Relaxed structures from a DFT study of the intrinsic stacking fault on (111) in a random diamond-cubic Si0.917Ge0.083 alloy

They can include metastable forms and reference structures, such as a clean host or a free molecule. Learned potentials proposed many of the starting structures, and made any amorphous part.

The alloy (Ge12Si132), relaxed in r2SCAN:
144
Lattice="11.5849 -6.6885 0 0 13.377 0 0 -2.2295 18.9583" pbc="T T T"
Si 9.65 -5.581 0.385
Si 3.854 -2.262 0.401
Ge 7.719 -2.23 0.399
Si 1.91 1.126 0.392
Si 5.817 1.14 0.401
Si 9.662 1.122 0.357
Si -0.001 4.463 0.372
Si 3.867 4.459 0.391
Si 7.723 4.468 0.396
Si 1.928 7.804 0.382
Si 5.787 7.792 0.384
Si 0.007 11.15 0.404
Si 9.646 -5.58 2.746
Si 11.562 -2.25 2.728
Si 1.935 1.114 2.745
Si 3.89 4.446 2.746
Si 1.937 7.835 2.74
Si 5.787 7.803 2.745
Si 3.862 -2.231 2.758
Si 7.712 -2.239 2.794
Si 5.794 1.116 2.759
Ge 9.655 1.115 2.751
Si 7.721 4.471 2.756
Si 0.006 11.159 2.761
Si 7.714 -4.474 3.54
Si 1.935 -1.111 3.541
Si 5.785 -1.113 3.546
Si 9.653 -1.146 3.547
Si -0.001 2.216 3.499
Si 3.863 2.225 3.538
Ge 1.929 5.573 3.539
Si 5.795 5.581 3.541
Si 9.654 5.573 3.542
Si 3.867 8.921 3.542
Si 7.7 2.251 3.551
Si 0.025 8.94 3.551
Si 7.684 -4.483 5.895
Si 1.936 -1.125 5.901
Si 5.785 -1.117 5.905
Si 9.66 -1.085 5.893
Ge 0.028 2.212 5.89
Si 3.875 2.229 5.901
Si 7.72 2.242 5.906
Si 1.935 5.58 5.936
Si 5.788 5.575 5.9
Si 9.65 5.568 5.904
Si 0.008 8.926 5.908
Si 3.856 8.914 5.904
Si 5.778 -3.347 6.69
Ge 9.62 -3.334 6.701
Si 0.004 -0.038 6.701
Si 3.856 0 6.687
Si 7.721 0.009 6.652
Si 9.655 3.342 6.689
Si 1.968 3.356 6.702
Si 5.794 3.354 6.687
Si 0.003 6.701 6.696
Si 3.867 6.693 6.699
Si 7.718 6.678 6.695
Si 1.936 10.03 6.694
Si 3.824 -0.016 9.041
Ge 7.756 -0.017 9.047
Si 5.786 3.389 9.042
Si 11.58 -6.695 9.058
Si 5.787 -3.354 9.052
Si 9.654 -3.359 9.087
Si 1.94 3.343 9.055
Si 9.658 3.352 9.051
Si 0.013 6.695 9.053
Si 3.864 6.695 9.058
Si 7.722 6.691 9.055
Si 1.933 10.03 9.054
Si 3.859 -2.235 9.847
Si 1.919 1.114 9.842
Ge 5.759 1.137 9.849
Si 0.004 4.46 9.815
Si 7.726 4.466 9.845
Si 1.939 7.806 9.844
Si 5.792 7.799 9.849
Si 0.005 11.146 9.842
Si 9.653 -5.586 9.851
Si 7.721 -2.271 9.861
Si 9.694 1.135 9.858
Si 3.857 4.473 9.852
Si 9.647 -5.589 12.228
Si 7.711 -2.268 12.228
Si 3.863 -2.228 12.228
Si 1.932 1.111 12.22
Si 9.684 1.143 12.231
Ge 0.001 4.459 12.226
Si 3.867 4.462 12.231
Si 7.721 4.458 12.225
Si 1.943 7.813 12.223
Si 5.79 7.794 12.228
Si 0.006 11.15 12.217
Si 5.759 1.135 12.253
Si 5.781 -3.359 13.022
Si 9.63 -3.371 13.034
Si 0.003 -0.001 12.991
Si 3.851 -0.002 13.028
Ge 7.723 -0.002 13.023
Si 1.96 3.327 13.032
Si 5.793 3.356 13.032
Si 9.659 3.366 13.019
Si 0.016 6.722 13.03
Si 3.86 6.687 13.024
Si 7.718 6.682 13.025
Si 1.932 10.038 13.017
Si 5.786 -3.352 15.398
Si 9.645 -3.34 15.411
Ge 0.004 0.004 15.403
Si 3.864 0.001 15.404
Si 7.7 -0.013 15.428
Si 1.947 3.341 15.407
Si 5.795 3.347 15.41
Si 9.651 3.374 15.393
Si 0.03 6.678 15.399
Si 3.862 6.684 15.402
Si 7.709 6.693 15.405
Si 1.929 10.024 15.395
Si 9.625 -5.562 16.201
Si 3.859 -2.232 16.164
Si 7.709 -2.235 16.196
Si 1.96 1.128 16.213
Si 5.788 1.117 16.2
Ge 9.658 1.119 16.205
Si 0.009 4.45 16.183
Si 3.866 4.461 16.201
Si 7.721 4.467 16.197
Si 1.941 7.801 16.197
Si 5.78 7.801 16.193
Si 0.004 11.122 16.207
Si 7.726 -2.201 18.549
Si 0.003 4.461 18.544
Si 9.672 -5.59 18.551
Ge 3.867 -2.233 18.557
Si 1.936 1.121 18.568
Si 5.797 1.126 18.561
Si 9.659 1.129 18.595
Si 3.857 4.455 18.561
Si 7.722 4.46 18.557
Si 11.581 4.452 18.565
Si 1.924 7.799 18.557
Si 5.767 7.78 18.55

The alloy (Ge12Si132), relaxed in r2SCAN:
144
Lattice="11.5849 -6.6885 0 0 13.377 0 1.9308 1.1148 18.958" pbc="T T T"
Ge 7.718 -2.23 0.396
Si 11.583 -2.227 0.372
Si 1.909 1.126 0.39
Si 5.816 1.139 0.402
Si 9.662 1.121 0.359
Si 3.867 4.459 0.393
Si 7.723 4.466 0.398
Si 11.591 4.459 0.406
Si 1.928 7.802 0.385
Si 5.786 7.791 0.383
Si 9.648 7.796 0.382
Si 3.851 11.114 0.398
Si 11.562 -2.251 2.728
Si 1.934 1.113 2.744
Si 3.89 4.446 2.747
Si 1.937 7.835 2.743
Si 5.786 7.802 2.744
Si 9.645 7.796 2.745
Si 7.712 -2.239 2.791
Si 5.793 1.116 2.761
Ge 9.655 1.114 2.753
Si 7.721 4.47 2.757
Si 11.59 4.47 2.763
Si 3.86 11.146 2.755
Si 11.583 -4.472 3.499
Si 5.785 -1.114 3.543
Si 9.654 -1.146 3.546
Si 3.862 2.226 3.538
Ge 1.93 5.573 3.539
Si 5.796 5.581 3.542
Si 9.655 5.574 3.543
Si 3.868 8.923 3.543
Si 7.714 8.905 3.538
Si 1.935 12.267 3.541
Si 7.701 2.252 3.553
Si 11.61 2.252 3.553
Ge 11.613 -4.474 5.891
Si 5.785 -1.117 5.901
Si 9.661 -1.084 5.892
Si 3.875 2.229 5.901
Si 7.722 2.244 5.908
Si 11.593 2.239 5.909
Si 1.937 5.581 5.936
Si 5.789 5.575 5.903
Si 9.65 5.569 5.906
Si 3.857 8.916 5.905
Si 7.684 8.896 5.892
Si 1.938 12.253 5.902
Si 7.72 0.008 6.645
Ge 9.618 -3.334 6.703
Si 3.858 0 6.688
Si 11.589 0.013 6.693
Si 9.657 3.343 6.696
Si 1.968 3.355 6.703
Si 5.794 3.352 6.687
Si 3.867 6.695 6.698
Si 7.718 6.682 6.694
Si 11.589 6.651 6.7
Si 1.936 10.031 6.696
Si 5.78 10.031 6.69
Si 3.828 -0.017 9.044
Ge 7.753 -0.02 9.037
Si 11.597 0.005 9.049
Si 5.786 3.385 9.041
Si 9.652 -3.358 9.09
Si 1.939 3.341 9.056
Si 9.659 3.351 9.061
Si 3.863 6.697 9.057
Si 7.722 6.696 9.053
Si 11.58 6.682 9.056
Si 1.932 10.03 9.056
Si 5.79 10.025 9.053
Si 11.587 -2.228 9.813
Si 1.919 1.11 9.84
Si 3.858 4.474 9.845
Si 7.722 4.47 9.839
Si 11.592 4.461 9.85
Si 1.936 7.804 9.847
Si 3.86 11.141 9.845
Si 7.72 -2.267 9.868
Ge 5.764 1.133 9.859
Si 9.689 1.126 9.853
Si 5.791 7.802 9.85
Si 9.654 7.791 9.853
Si 7.708 -2.241 12.239
Ge 11.584 -2.232 12.224
Si 1.939 1.11 12.217
Si 9.655 1.091 12.221
Si 3.87 4.463 12.221
Si 7.694 4.476 12.213
Si 11.615 4.477 12.226
Si 1.936 7.81 12.227
Si 5.788 7.805 12.23
Si 9.647 7.792 12.231
Si 3.869 11.149 12.223
Si 5.79 1.117 12.268
Si 9.626 -3.363 13.033
Si 3.859 -0.006 13.026
Si 7.725 -0.012 13.02
Si 11.591 0.027 13.036
Si 1.963 3.328 12.998
Si 5.789 3.353 13.028
Ge 9.649 3.351 13.022
Si 3.861 6.688 13.022
Si 7.714 6.689 13.024
Si 11.592 6.702 13.018
Si 1.947 10.037 13.016
Si 5.783 10.028 13.028
Si 9.639 -3.343 15.409
Si 3.858 -0.012 15.402
Si 7.723 -0.007 15.397
Si 11.581 0.013 15.411
Ge 1.94 3.344 15.406
Si 9.627 3.334 15.427
Si 5.799 3.352 15.404
Si 3.872 6.69 15.402
Si 7.723 6.688 15.404
Si 11.583 6.716 15.392
Si 1.959 10.017 15.391
Si 5.791 10.028 15.405
Si 7.71 -2.231 16.194
Si 11.559 -2.216 16.192
Si 1.934 1.087 16.211
Si 5.791 1.114 16.159
Si 9.642 1.114 16.197
Si 3.892 4.476 16.211
Si 7.719 4.463 16.206
Ge 11.589 4.461 16.202
Si 1.941 7.797 16.192
Si 5.795 7.803 16.198
Si 9.65 7.808 16.195
Si 3.868 11.141 16.197
Si 11.603 -2.245 18.544
Si 9.657 1.144 18.55
Si 7.696 -2.253 18.55
Si 1.925 1.106 18.568
Ge 5.798 1.112 18.554
Si 3.868 4.466 18.567
Si 7.728 4.471 18.565
Si 11.59 4.472 18.594
Si 1.935 7.805 18.55
Si 5.788 7.798 18.56
Si 9.651 7.801 18.555
Si 3.853 11.141 18.558

The alloy (Ge12Si132), relaxed in r2SCAN:
144
Lattice="11.5849 -6.6885 0 0 13.377 0 -1.9308 1.1148 18.9579" pbc="T T T"
Ge 7.719 -2.23 0.398
Si 1.91 1.127 0.39
Si 5.818 1.138 0.401
Si 9.662 1.121 0.36
Si 0.001 4.461 0.37
Si 3.867 4.458 0.391
Si 7.724 4.467 0.398
Si 1.93 7.803 0.383
Si 5.789 7.79 0.386
Si 9.65 7.795 0.383
Si 0.009 11.148 0.405
Si 3.853 11.113 0.399
Si 1.935 1.114 2.744
Si -0.021 4.437 2.726
Si 3.89 4.446 2.746
Si 1.938 7.835 2.741
Si 5.787 7.801 2.747
Si 9.646 7.796 2.745
Si 7.712 -2.239 2.793
Si 5.794 1.116 2.759
Ge 9.655 1.115 2.754
Si 7.722 4.471 2.758
Si 3.862 11.146 2.756
Si 0.007 11.159 2.762
Si 1.935 -1.11 3.54
Si 5.784 -1.113 3.545
Si 9.654 -1.146 3.545
Si -0.003 2.216 3.499
Si 3.863 2.226 3.538
Ge 1.928 5.574 3.54
Si 5.795 5.58 3.543
Si 9.654 5.574 3.543
Si 3.867 8.923 3.543
Si 7.714 8.904 3.539
Si 7.699 2.253 3.553
Si 0.025 8.941 3.551
Si 5.783 -1.115 5.902
Si 9.66 -1.084 5.89
Ge 0.026 2.213 5.89
Si 3.875 2.23 5.903
Si 7.72 2.245 5.908
Si 1.934 5.581 5.937
Si 5.787 5.574 5.904
Si 9.649 5.569 5.906
Si 0.008 8.927 5.907
Si 3.855 8.917 5.904
Si 7.683 8.896 5.894
Si 1.936 12.253 5.9
Si 7.721 0.008 6.643
Ge 9.618 -3.333 6.703
Si 3.855 0 6.689
Si 9.657 3.342 6.692
Si 1.967 3.354 6.701
Si 5.794 3.352 6.695
Si 0.003 6.703 6.695
Si 3.866 6.696 6.698
Si 7.717 6.68 6.694
Si 1.935 10.031 6.695
Si 5.779 10.031 6.69
Si 0.005 13.339 6.7
Si 3.823 -0.017 9.044
Ge 7.757 -0.018 9.034
Si 9.653 -3.356 9.09
Si 1.939 3.339 9.053
Si 5.788 3.386 9.054
Si 9.661 3.35 9.054
Si 0.012 6.697 9.052
Si 3.863 6.698 9.056
Si 7.723 6.692 9.054
Si 1.931 10.03 9.055
Si 5.788 10.026 9.052
Si -0.002 13.369 9.056
Si 1.918 1.113 9.849
Si 0.006 4.463 9.809
Si 3.852 4.476 9.844
Si 7.732 4.468 9.846
Si 1.937 7.806 9.848
Si 5.792 7.802 9.849
Si 9.657 7.79 9.845
Si 0.005 11.147 9.848
Si 3.858 11.14 9.846
Si 7.719 -2.265 9.865
Ge 5.764 1.126 9.851
Si 9.689 1.131 9.859
Si 7.708 -2.237 12.236
Si 1.935 1.107 12.23
Si 9.654 1.124 12.234
Ge 0.001 4.464 12.218
Si 3.841 4.478 12.217
Si 7.752 4.475 12.224
Si 1.932 7.814 12.228
Si 5.791 7.804 12.227
Si 9.654 7.794 12.22
Si 0.008 11.148 12.225
Si 3.86 11.141 12.226
Si 5.79 1.083 12.254
Si 9.629 -3.362 12.998
Si 3.858 -0.017 13.025
Si 7.73 -0.008 13.028
Si 1.952 3.332 13.028
Ge 5.793 3.348 13.029
Si 9.666 3.35 13.02
Si 0.003 6.722 13.034
Si 3.857 6.696 13.024
Si 7.724 6.696 13.017
Si 1.933 10.036 13.021
Si 5.782 10.029 13.029
Si -0.001 13.375 13.019
Ge 9.655 -3.344 15.406
Si 3.855 -0.01 15.4
Si 7.72 0.007 15.408
Si 1.941 3.345 15.402
Si 5.768 3.335 15.432
Si 9.681 3.33 15.394
Si 0.012 6.695 15.408
Si 3.863 6.689 15.404
Si 7.72 6.715 15.391
Si 1.932 10.029 15.401
Si 5.777 10.037 15.407
Si -0.002 13.367 15.397
Si 7.694 -2.216 16.2
Si 1.928 1.112 16.164
Si 5.78 1.11 16.193
Si 9.662 1.109 16.192
Si 0.031 4.474 16.201
Si 3.858 4.463 16.206
Ge 7.728 4.462 16.206
Si 1.937 7.806 16.2
Si 5.789 7.81 16.194
Si 9.657 7.776 16.209
Si 0.009 11.143 16.193
Si 3.849 11.145 16.196
Si 7.74 -2.245 18.55
Si 5.796 1.143 18.547
Ge 1.936 1.111 18.557
Si 9.657 1.117 18.55
Si 0.007 4.466 18.56
Si 3.867 4.471 18.564
Si 7.73 4.473 18.596
Si 1.928 7.799 18.561
Si 5.791 7.802 18.555
Si 9.65 7.794 18.566
Si -0.008 11.141 18.555
Si 3.836 11.123 18.552

The alloy (Ge12Si132), relaxed in r2SCAN:
144
Lattice="11.5849 -6.6885 0 0 13.377 0 1.9308 1.1148 18.9585" pbc="T T T"
Ge 7.722 -2.229 0.4
Si 11.586 -2.226 0.383
Si 1.91 1.127 0.402
Si 5.819 1.139 0.405
Si 9.664 1.124 0.368
Si 3.865 4.457 0.392
Si 7.723 4.465 0.405
Si 11.59 4.46 0.404
Si 1.928 7.804 0.391
Si 5.783 7.79 0.393
Si 9.649 7.796 0.382
Si 3.853 11.112 0.405
Si 11.563 -2.251 2.737
Si 3.888 4.445 2.747
Si 1.937 7.835 2.749
Si 9.646 7.796 2.746
Si 7.714 -2.239 2.795
Si 1.935 1.114 2.754
Si 5.794 1.116 2.764
Ge 9.656 1.116 2.761
Si 7.721 4.469 2.764
Si 11.589 4.47 2.762
Si 5.784 7.802 2.752
Si 3.861 11.145 2.761
Si 11.582 -4.473 3.507
Si 5.785 -1.114 3.547
Si 3.863 2.225 3.543
Ge 1.93 5.573 3.546
Si 5.793 5.579 3.545
Si 9.654 5.574 3.545
Si 7.713 8.904 3.541
Si 1.933 12.265 3.544
Si 9.653 -1.146 3.551
Si 7.699 2.251 3.56
Si 11.61 2.254 3.557
Si 3.866 8.923 3.552
Ge 11.611 -4.476 5.899
Si 5.785 -1.117 5.905
Si 9.659 -1.084 5.897
Si 3.875 2.23 5.906
Si 7.72 2.243 5.914
Si 11.593 2.239 5.913
Si 1.937 5.58 5.942
Si 5.787 5.574 5.905
Si 9.65 5.568 5.909
Si 3.855 8.916 5.914
Si 7.684 8.897 5.895
Si 1.935 12.251 5.905
Ge 9.618 -3.332 6.709
Si 3.856 -0.001 6.688
Si 7.72 0.008 6.655
Si 11.59 0.014 6.696
Si 9.657 3.343 6.699
Si 1.969 3.355 6.708
Si 5.794 3.353 6.696
Si 11.588 6.649 6.707
Si 3.868 6.694 6.706
Si 7.717 6.682 6.693
Si 1.935 10.031 6.704
Si 5.781 10.032 6.695
Si 3.825 -0.018 9.041
Ge 7.754 -0.017 9.048
Si 9.654 -3.356 9.097
Si 11.6 0.008 9.052
Si 1.94 3.342 9.062
Si 5.786 3.386 9.052
Si 9.66 3.352 9.063
Si 3.866 6.696 9.065
Si 7.722 6.695 9.052
Si 11.581 6.68 9.066
Si 1.93 10.031 9.065
Si 5.791 10.026 9.059
Si 11.59 -2.224 9.813
Si 1.92 1.111 9.841
Si 7.726 4.472 9.838
Si 1.939 7.804 9.848
Si 9.652 7.791 9.848
Si 3.86 11.141 9.844
Si 7.722 -2.265 9.871
Ge 5.757 1.13 9.852
Si 9.692 1.128 9.854
Si 3.857 4.473 9.854
Si 11.589 4.458 9.858
Si 5.794 7.801 9.851
Si 7.712 -2.231 12.224
Ge 11.593 -2.228 12.206
Si 1.933 1.103 12.199
Si 5.757 1.102 12.239
Si 9.682 1.105 12.205
Si 3.873 4.462 12.214
Si 7.721 4.495 12.194
Si 11.584 4.455 12.22
Si 1.944 7.807 12.21
Si 5.794 7.81 12.212
Si 9.646 7.795 12.205
Si 3.858 11.144 12.205
Si 11.585 -4.495 12.972
Si 5.779 -1.125 13.007
Si 9.632 -1.107 13.015
Si 3.844 2.235 13.011
Ge 7.724 2.239 12.999
Si 11.598 2.223 13.003
Si 1.964 5.59 13.015
Si 5.795 5.584 13.005
Si 9.651 5.576 12.999
Si 3.866 8.923 13
Si 7.723 8.916 13.008
Si 1.935 12.258 12.996
Ge 11.585 -4.47 15.38
Si 5.795 -1.119 15.381
Si 9.643 -1.11 15.393
Si 3.867 2.236 15.387
Si 7.728 2.236 15.407
Si 11.588 2.2 15.377
Si 1.943 5.579 15.389
Si 5.788 5.574 15.386
Si 9.619 5.582 15.373
Si 3.863 8.92 15.38
Si 7.709 8.916 15.386
Si 1.966 12.273 15.372
Si 5.798 1.113 16.149
Si 7.718 -2.234 16.179
Si 11.588 -2.202 16.173
Si 1.965 1.103 16.194
Si 9.652 1.116 16.18
Si 3.864 4.459 16.186
Si 7.713 4.461 16.186
Ge 11.586 4.466 16.18
Si 1.94 7.803 16.177
Si 5.784 7.801 16.18
Si 9.618 7.791 16.19
Si 3.872 11.145 16.179
Si 11.608 -2.243 18.545
Si 7.698 -2.254 18.553
Si 1.93 1.109 18.569
Ge 5.797 1.111 18.56
Si 9.663 1.147 18.551
Si 3.864 4.463 18.565
Si 7.729 4.472 18.564
Si 11.588 4.472 18.591
Si 1.934 7.805 18.554
Si 5.785 7.798 18.561
Si 9.646 7.8 18.564
Si 3.853 11.141 18.558

The alloy (Ge12Si132), relaxed in r2SCAN:
144
Lattice="11.5849 -6.6885 0 0 13.377 0 -1.9308 1.1148 18.9584" pbc="T T T"
Ge 7.721 -2.231 0.399
Si 1.908 1.127 0.39
Si 5.82 1.139 0.409
Si 9.662 1.123 0.367
Si 0 4.461 0.384
Si 3.866 4.457 0.39
Si 7.722 4.468 0.404
Si 1.929 7.805 0.391
Si 5.787 7.791 0.393
Si 9.647 7.795 0.393
Si 0.005 11.15 0.405
Si 3.853 11.111 0.407
Si 1.935 1.114 2.746
Si -0.021 4.437 2.738
Si 3.89 4.444 2.745
Si 1.939 7.836 2.748
Si 7.714 -2.24 2.795
Si 5.795 1.116 2.766
Ge 9.655 1.116 2.76
Si 7.72 4.471 2.763
Si 5.787 7.802 2.753
Si 9.645 7.796 2.753
Si 3.862 11.144 2.763
Si 0.005 11.16 2.763
Si 1.935 -1.111 3.542
Si 5.787 -1.114 3.547
Si -0.001 2.214 3.507
Si 3.863 2.225 3.541
Ge 1.932 5.573 3.544
Si 5.794 5.579 3.547
Si 9.655 5.573 3.548
Si 7.714 8.904 3.545
Si 9.654 -1.146 3.552
Si 7.7 2.252 3.56
Si 0.026 8.942 3.555
Si 3.869 8.922 3.551
Si 5.786 -1.116 5.905
Si 9.66 -1.084 5.897
Ge 0.027 2.212 5.899
Si 3.876 2.229 5.905
Si 7.721 2.244 5.914
Si 1.938 5.58 5.94
Si 5.787 5.573 5.907
Si 9.65 5.568 5.91
Si 0.008 8.928 5.911
Si 3.857 8.916 5.913
Si 7.684 8.897 5.899
Si 1.936 12.252 5.903
Ge 9.617 -3.332 6.71
Si 3.855 -0.001 6.687
Si 7.72 0.008 6.655
Si 9.655 3.342 6.699
Si 1.968 3.355 6.708
Si 5.793 3.352 6.698
Si 0.005 6.703 6.694
Si 3.867 6.694 6.706
Si 7.716 6.68 6.696
Si 1.935 10.032 6.701
Si 5.78 10.033 6.697
Si 0.003 13.337 6.706
Si 3.823 -0.019 9.041
Ge 7.754 -0.018 9.048
Si 0.014 6.697 9.05
Si 9.652 -3.356 9.098
Si 1.938 3.34 9.06
Si 5.785 3.386 9.055
Si 9.658 3.351 9.062
Si 3.863 6.697 9.066
Si 7.72 6.694 9.055
Si 1.931 10.03 9.062
Si 5.789 10.027 9.06
Si -0.005 13.369 9.064
Si 1.92 1.11 9.843
Si 0.005 4.465 9.81
Si 7.726 4.471 9.846
Si 1.937 7.805 9.849
Si 5.792 7.803 9.849
Si 9.652 7.79 9.847
Si 3.859 11.141 9.847
Si 7.72 -2.264 9.873
Ge 5.757 1.128 9.851
Si 9.693 1.129 9.854
Si 3.854 4.474 9.852
Si 0.004 11.145 9.85
Si 7.711 -2.23 12.228
Si 1.933 1.102 12.203
Si 5.759 1.099 12.237
Si 9.684 1.105 12.206
Ge 0.01 4.462 12.201
Si 3.871 4.463 12.211
Si 7.724 4.493 12.205
Si 1.942 7.808 12.211
Si 5.793 7.812 12.209
Si 9.648 7.795 12.203
Si 0.001 11.142 12.209
Si 3.858 11.144 12.208
Si 5.777 -1.124 13.017
Si 9.634 -1.107 13.011
Si -0.001 2.198 12.971
Si 3.848 2.235 13.005
Ge 7.724 2.232 13.002
Si 1.962 5.591 13.017
Si 5.792 5.587 12.997
Si 9.661 5.576 12.999
Si 0.012 8.916 13.008
Si 3.865 8.922 13
Si 7.725 8.915 13.007
Si 1.93 12.253 12.996
Si 5.788 -1.125 15.396
Si 9.65 -1.11 15.386
Ge 0.001 2.229 15.378
Si 3.869 2.235 15.379
Si 7.726 2.201 15.409
Si 1.934 5.587 15.392
Si 5.763 5.591 15.372
Si 9.677 5.583 15.374
Si 0.002 8.921 15.386
Si 3.857 8.92 15.38
Si 7.716 8.91 15.385
Si 1.94 12.253 15.373
Si 7.726 -2.237 16.175
Si 1.962 1.096 16.157
Si 5.788 1.108 16.176
Si 9.662 1.112 16.184
Si 0.001 4.491 16.183
Si 3.856 4.461 16.182
Ge 7.719 4.464 16.189
Si 1.932 7.811 16.183
Si 5.78 7.808 16.178
Si 9.632 7.791 16.192
Si 3.858 11.139 16.178
Si 0.008 11.152 16.177
Si 7.746 -2.249 18.548
Si 5.797 1.144 18.549
Ge 1.941 1.109 18.564
Si 9.658 1.115 18.559
Si 0.001 4.468 18.561
Si 3.869 4.469 18.561
Si 7.725 4.474 18.596
Si 1.926 7.8 18.562
Si 5.788 7.803 18.557
Si 9.644 7.798 18.567
Si -0.008 11.143 18.557
Si 3.836 11.122 18.552

The alloy (Ge12Si132), relaxed in r2SCAN:
144
Lattice="11.5849 -6.6885 0 0 13.377 0 0 -2.2295 18.9579" pbc="T T T"
Si 9.65 -5.583 0.396
Si 3.854 -2.263 0.406
Ge 7.719 -2.229 0.401
Si 1.909 1.124 0.401
Si 5.818 1.137 0.406
Si 9.662 1.122 0.368
Si -0.001 4.461 0.374
Si 3.867 4.455 0.394
Si 7.723 4.467 0.402
Si 1.929 7.805 0.39
Si 5.785 7.792 0.394
Si 0.007 11.153 0.403
Si 11.563 -2.25 2.731
Si 3.89 4.445 2.749
Si 1.938 7.836 2.747
Si 9.646 -5.582 2.755
Si 3.862 -2.231 2.762
Si 7.713 -2.238 2.796
Si 1.934 1.112 2.753
Si 5.794 1.116 2.764
Ge 9.654 1.116 2.761
Si 7.721 4.47 2.761
Si 5.786 7.803 2.753
Si 0.005 11.161 2.762
Si 7.714 -4.471 3.544
Si 11.584 -4.471 3.506
Si 1.934 -1.111 3.545
Si 5.786 -1.112 3.549
Si 3.863 2.226 3.542
Ge 1.93 5.574 3.543
Si 5.795 5.581 3.546
Si 9.654 5.573 3.548
Si 9.654 -1.146 3.551
Si 7.699 2.253 3.559
Si 0.025 8.944 3.555
Si 3.867 8.924 3.551
Si 7.683 -4.479 5.898
Si 1.935 -1.126 5.905
Si 5.785 -1.116 5.907
Si 9.659 -1.085 5.897
Ge 0.027 2.214 5.898
Si 3.876 2.23 5.905
Si 7.72 2.244 5.914
Si 1.936 5.581 5.94
Si 5.788 5.575 5.906
Si 9.65 5.568 5.91
Si 0.008 8.929 5.911
Si 3.855 8.916 5.913
Si 5.779 -3.346 6.697
Ge 9.618 -3.334 6.711
Si 0.003 -0.039 6.706
Si 3.855 -0.002 6.688
Si 7.721 0.008 6.656
Si 9.656 3.341 6.699
Si 1.969 3.355 6.707
Si 5.793 3.352 6.696
Si 0.004 6.702 6.695
Si 3.868 6.693 6.705
Si 7.717 6.681 6.694
Si 1.935 10.03 6.702
Si 3.823 -0.02 9.041
Si 11.58 -6.697 9.064
Si 5.789 -3.352 9.06
Si 9.653 -3.358 9.098
Ge 7.754 -0.018 9.05
Si 1.941 3.34 9.06
Si 9.659 3.35 9.063
Si 5.786 3.386 9.052
Si 0.013 6.695 9.052
Si 3.865 6.694 9.066
Si 7.722 6.694 9.053
Si 1.93 10.029 9.063
Si 3.858 -2.236 9.847
Si 1.92 1.11 9.842
Ge 5.756 1.13 9.849
Si 0.006 4.463 9.81
Si 7.726 4.472 9.84
Si 1.938 7.803 9.846
Si 5.794 7.801 9.85
Si 9.652 -5.587 9.851
Si 7.72 -2.267 9.87
Si 9.693 1.129 9.859
Si 3.856 4.472 9.855
Si 0.003 11.147 9.851
Si 9.647 -5.584 12.21
Si 3.856 -2.231 12.209
Si 7.711 -2.231 12.223
Si 1.933 1.102 12.202
Si 5.756 1.104 12.234
Si 9.683 1.108 12.214
Ge 0.012 4.46 12.201
Si 3.873 4.46 12.216
Si 7.722 4.494 12.197
Si 1.943 7.807 12.206
Si 5.796 7.809 12.211
Si -0.001 11.145 12.209
Si 7.724 -4.461 13.012
Si 1.928 -1.119 13
Si 5.78 -1.12 13.005
Si 9.634 -1.11 13.007
Si 0.001 2.196 12.974
Si 3.845 2.232 13.016
Ge 7.718 2.238 13.002
Si 1.964 5.591 13.016
Si 5.795 5.584 13.004
Si 9.656 5.571 13.004
Si 0.018 8.919 13.003
Si 3.867 8.92 12.994
Si 7.713 -4.469 15.392
Si 1.938 -1.117 15.379
Si 5.794 -1.113 15.379
Si 9.647 -1.134 15.378
Ge 0.003 2.218 15.381
Si 3.86 2.232 15.393
Si 7.696 2.249 15.408
Si 1.94 5.587 15.389
Si 5.787 5.575 15.383
Si 9.649 5.559 15.383
Si 0.031 8.938 15.376
Si 3.866 8.916 15.371
Si 3.868 -2.235 16.145
Si 9.628 -5.599 16.183
Si 7.717 -2.235 16.173
Si 1.959 1.096 16.195
Si 5.787 1.114 16.183
Ge 9.657 1.124 16.189
Si 0.006 4.484 16.175
Si 3.86 4.46 16.185
Si 7.713 4.467 16.187
Si 1.942 7.814 16.18
Si 5.782 7.799 16.175
Si 0.007 11.156 16.18
Si 7.728 -2.199 18.545
Si 5.766 7.78 18.55
Si 9.671 -5.595 18.551
Ge 3.867 -2.233 18.556
Si 1.935 1.115 18.568
Si 5.798 1.124 18.561
Si 9.659 1.127 18.596
Si 0.003 4.464 18.55
Si 3.857 4.454 18.563
Si 7.719 4.461 18.563
Si 11.58 4.457 18.561
Si 1.924 7.8 18.558
